Relaxed point defects in YPd2Si2 (I4/mmm)

Each is one defect in a periodic cell, named by the atoms that it adds and removes. Nearby atoms may have rearranged, and its site needn't be the most stable one. Unless it was free, the lattice is the bulk crystal's, which may come from another functional.

One interstitial H atom (HPd4Si4Y2), relaxed in r2SCAN with the lattice free:
11
Lattice="0.01 -0.0034 9.9484 2.0861 -2.097 -14.9198 4.1218 4.1242 0.0027" pbc="T T T"
Si 4.048 0.088 -13.763
Si 6.123 2.073 -11.117
Y 4.072 -0.016 -9.972
Si 6.132 2.004 -8.773
Si 4.063 0.034 -6.188
Y 6.117 2.088 -5.013
Pd 1.991 0.035 -2.5
Pd 4.054 2.091 -2.449
H 1.995 0.477 0.773
Pd 4.047 2.104 2.447
Pd 1.992 -0.004 2.49
